Relaxed structures: P-3m1 ZrSe2(0001) on Fd-3m Si(111)

7 cells of ZrSe2(0001) on 7 of Si(111), with [4-510] along [2-31]; the film is strained by +1.2% and +1.2% in the plane and −0.2% along its normal. The learned potential PET-MAD placed the film on the substrate, for up to three pairs of terminations. DFT then relaxed up to 6 Å on each side of the interface, with the rest of the substrate held and the rest of the film rigid, and the same atoms of each slab alone.

The interface (7 H, 56 Se, 112 Si and 28 Zr atoms), relaxed in r2SCAN+rVV10:
203
Lattice="-1.9202 9.9774 0 -7.6806 -6.6516 0 0 0 61.44" pbc="T T F"
H -5.749 -3.32 6.771
H -7.669 0.006 6.771
H -3.829 0.006 6.771
H -9.589 3.332 6.771
H -5.749 3.332 6.771
H -1.909 3.332 6.771
H -3.829 6.657 6.771
Si -5.752 -3.322 8.265
Si -7.672 0.004 8.265
Si -3.832 0.004 8.265
Si -9.592 3.33 8.265
Si -5.752 3.33 8.265
Si -1.911 3.33 8.265
Si -3.832 6.655 8.265
Si -7.673 -2.215 9.021
Si -3.833 -2.215 9.021
Si -5.753 1.111 9.021
Si -1.913 1.111 9.021
Si -7.673 4.437 9.021
Si -3.833 4.437 9.021
Si -1.912 7.763 9.021
Si -7.671 -2.214 11.37
Si -3.831 -2.214 11.37
Si -5.751 1.112 11.37
Si -1.911 1.112 11.37
Si -7.671 4.438 11.37
Si -3.831 4.438 11.37
Si -1.911 7.764 11.37
Si -7.671 -4.431 12.149
Si -5.751 -1.106 12.149
Si -1.911 -1.106 12.149
Si -7.671 2.22 12.149
Si -3.831 2.22 12.149
Si -5.751 5.546 12.149
Si -1.91 5.546 12.149
Si -7.681 -4.434 14.496
Si -5.76 -1.109 14.496
Si -1.92 -1.109 14.496
Si -7.681 2.217 14.496
Si -3.84 2.217 14.496
Si -5.76 5.543 14.496
Si -1.92 5.543 14.496
Si -5.76 -3.326 15.28
Si -7.681 0 15.28
Si -3.84 0 15.28
Si 0 0 15.28
Si -5.76 3.326 15.28
Si -1.92 3.326 15.28
Si -3.84 6.652 15.28
Si -5.76 -3.326 17.632
Si -7.681 0 17.632
Si -3.84 0 17.632
Si 0 0 17.632
Si -5.76 3.326 17.632
Si -1.92 3.326 17.632
Si -3.84 6.652 17.632
Si -7.681 -2.217 18.416
Si -3.84 -2.217 18.416
Si -5.76 1.109 18.416
Si -1.92 1.109 18.416
Si -7.681 4.434 18.416
Si -3.84 4.434 18.416
Si -1.92 7.76 18.416
Si -7.681 -2.217 20.767
Si -3.84 -2.217 20.767
Si -5.76 1.109 20.767
Si -1.92 1.109 20.767
Si -7.681 4.434 20.767
Si -3.84 4.434 20.767
Si -1.92 7.76 20.767
Si -7.681 -4.434 21.551
Si -5.76 -1.109 21.551
Si -1.92 -1.109 21.551
Si -7.681 2.217 21.551
Si -3.84 2.217 21.551
Si -5.76 5.543 21.551
Si -1.92 5.543 21.551
Si -7.681 -4.434 23.903
Si -5.76 -1.109 23.903
Si -1.92 -1.109 23.903
Si -7.681 2.217 23.903
Si -3.84 2.217 23.903
Si -5.76 5.543 23.903
Si -1.92 5.543 23.903
Si -5.76 -3.326 24.687
Si -7.681 0 24.687
Si -3.84 0 24.687
Si 0 0 24.687
Si -5.76 3.326 24.687
Si -1.92 3.326 24.687
Si -3.84 6.652 24.687
Si -5.744 -3.315 27.028
Si -7.677 -0.016 27.026
Si -3.86 0.004 27.029
Si -0.003 -0.001 27.019
Si -5.753 3.334 27.062
Si -1.933 3.323 27.065
Si -3.835 6.638 27.067
Si -7.666 -2.236 27.808
Si -3.83 -2.199 27.826
Si -5.782 1.106 27.819
Si -1.929 1.081 27.8
Si -7.694 4.449 27.791
Si -1.895 7.764 27.797
Si -3.84 4.431 27.936
Si -7.709 4.488 30.138
Si -1.853 7.766 30.148
Si -7.592 -2.202 30.15
Si -3.894 -2.149 30.175
Si -5.782 1.035 30.168
Si -1.942 1.052 30.151
Si -3.842 4.431 30.351
Si -7.762 -4.426 30.879
Si -1.874 -1.194 30.909
Si -3.866 2.123 30.905
Si -7.624 2.3 30.904
Si -5.822 5.622 30.896
Si -1.818 5.554 30.876
Si -5.767 -1.103 31.203
Se -8.366 -0.816 33.14
Se -4.803 -3.511 33.168
Se -4.179 0.93 33.167
Se -0.737 2.106 33.232
Se -7.429 2.861 33.224
Se -3.426 8.293 33.235
Se -3.874 4.414 33.449
Zr -5.79 -1.108 34.14
Zr -6.335 -4.857 34.909
Zr -2.217 0.354 34.904
Zr -8.766 1.146 34.873
Zr -5.127 2.616 34.982
Zr -1.652 4.161 34.955
Zr -4.794 6.419 34.989
Se -7.045 -2.758 36.216
Se -3.707 -1.38 36.179
Se -6.569 0.79 36.189
Se -9.589 3.27 36.329
Se -2.518 6.195 36.447
Se -2.997 2.355 36.493
Se -6.098 4.679 36.462
Se -4.953 -3.189 39.41
Se -7.971 -0.813 39.41
Se -4.405 0.612 39.41
Se -0.839 2.037 39.41
Se -7.422 2.987 39.41
Se -3.856 4.413 39.41
Se -3.307 8.214 39.41
Zr -6.325 -4.928 40.96
Zr -5.776 -1.127 40.96
Zr -2.21 0.299 40.96
Zr -8.793 1.249 40.96
Zr -5.228 2.674 40.96
Zr -1.661 4.099 40.96
Zr -4.679 6.475 40.96
Se -7.149 -2.871 42.509
Se -3.583 -1.445 42.509
Se -6.601 0.93 42.509
Se -3.035 2.356 42.509
Se -6.052 4.731 42.509
Se -2.486 6.157 42.509
Se -1.938 9.957 42.509
Se -4.953 -3.189 45.587
Se -7.971 -0.813 45.587
Se -4.405 0.612 45.587
Se -0.839 2.037 45.587
Se -7.422 2.987 45.587
Se -3.856 4.413 45.587
Se -3.307 8.214 45.587
Zr -6.325 -4.928 47.137
Zr -5.776 -1.127 47.137
Zr -2.21 0.299 47.137
Zr -8.793 1.249 47.137
Zr -5.228 2.674 47.137
Zr -1.661 4.099 47.137
Zr -4.679 6.475 47.137
Se -7.149 -2.871 48.686
Se -3.583 -1.445 48.686
Se -6.601 0.93 48.686
Se -3.035 2.356 48.686
Se -6.052 4.731 48.686
Se -2.486 6.157 48.686
Se -1.938 9.957 48.686
Se -4.955 -3.19 51.702
Se -7.973 -0.814 51.702
Se -4.407 0.611 51.702
Se -0.841 2.037 51.702
Se -7.424 2.987 51.702
Se -3.858 4.412 51.702
Se -3.309 8.213 51.702
Zr -6.32 -4.935 53.239
Zr -5.771 -1.135 53.239
Zr -2.205 0.291 53.239
Zr -8.788 1.241 53.239
Zr -5.222 2.666 53.239
Zr -1.656 4.092 53.239
Zr -4.674 6.467 53.239
Se -7.149 -2.87 54.779
Se -3.583 -1.444 54.779
Se -6.601 0.931 54.779
Se -3.034 2.357 54.779
Se -6.052 4.732 54.779
Se -2.486 6.157 54.779
Se -1.937 9.958 54.779

The strained slab of P-3m1 ZrSe2(0001) alone (56 Se and 28 Zr atoms), relaxed in r2SCAN+rVV10:
84
Lattice="-1.9202 9.9774 0 -7.6806 -6.6516 0 0 0 34.56" pbc="T T F"
Se -4.949 -3.172 6.549
Se -7.967 -0.796 6.547
Se -4.402 0.629 6.548
Se -0.836 2.053 6.546
Se -7.419 3.003 6.546
Se -3.853 4.43 6.548
Se -3.304 8.23 6.548
Zr -6.32 -4.923 8.087
Zr -5.77 -1.121 8.092
Zr -2.207 0.304 8.089
Zr -8.788 1.255 8.088
Zr -5.221 2.681 8.092
Zr -1.654 4.106 8.088
Zr -4.671 6.478 8.09
Se -7.145 -2.855 9.628
Se -3.578 -1.43 9.629
Se -0.012 -0.005 9.625
Se -6.597 0.946 9.628
Se -3.03 2.372 9.627
Se -6.048 4.747 9.629
Se -2.48 6.172 9.628
Se -4.947 -3.175 12.645
Se -7.965 -0.8 12.645
Se -4.399 0.626 12.645
Se -0.833 2.051 12.645
Se -7.416 3.001 12.645
Se -3.85 4.427 12.645
Se -3.301 8.228 12.645
Zr -6.319 -4.914 14.195
Zr -5.77 -1.113 14.195
Zr -2.204 0.312 14.195
Zr -8.787 1.263 14.195
Zr -5.221 2.688 14.195
Zr -1.655 4.113 14.195
Zr -4.673 6.489 14.195
Se -7.143 -2.857 15.744
Se -3.577 -1.431 15.744
Se -0.011 -0.006 15.744
Se -6.595 0.944 15.744
Se -3.029 2.369 15.744
Se -6.046 4.745 15.744
Se -2.48 6.17 15.744
Se -4.947 -3.175 18.822
Se -7.965 -0.8 18.822
Se -4.399 0.626 18.822
Se -0.833 2.051 18.822
Se -7.416 3.001 18.822
Se -3.85 4.427 18.822
Se -3.301 8.228 18.822
Zr -6.319 -4.914 20.372
Zr -5.77 -1.113 20.372
Zr -2.204 0.312 20.372
Zr -8.787 1.263 20.372
Zr -5.221 2.688 20.372
Zr -1.655 4.113 20.372
Zr -4.673 6.489 20.372
Se -7.143 -2.857 21.921
Se -3.577 -1.431 21.921
Se -0.011 -0.006 21.921
Se -6.595 0.944 21.921
Se -3.029 2.369 21.921
Se -6.046 4.745 21.921
Se -2.48 6.17 21.921
Se -4.949 -3.176 24.937
Se -7.966 -0.8 24.937
Se -4.401 0.625 24.937
Se -0.835 2.05 24.937
Se -7.418 3.001 24.937
Se -3.852 4.426 24.937
Se -3.303 8.227 24.937
Zr -6.314 -4.922 26.474
Zr -5.765 -1.121 26.474
Zr -2.199 0.305 26.474
Zr -8.782 1.255 26.474
Zr -5.216 2.68 26.474
Zr -1.65 4.106 26.474
Zr -4.668 6.481 26.474
Se -7.143 -2.856 28.014
Se -3.577 -1.43 28.014
Se -0.011 -0.005 28.014
Se -6.594 0.945 28.014
Se -3.028 2.371 28.014
Se -6.046 4.746 28.014
Se -2.48 6.171 28.014
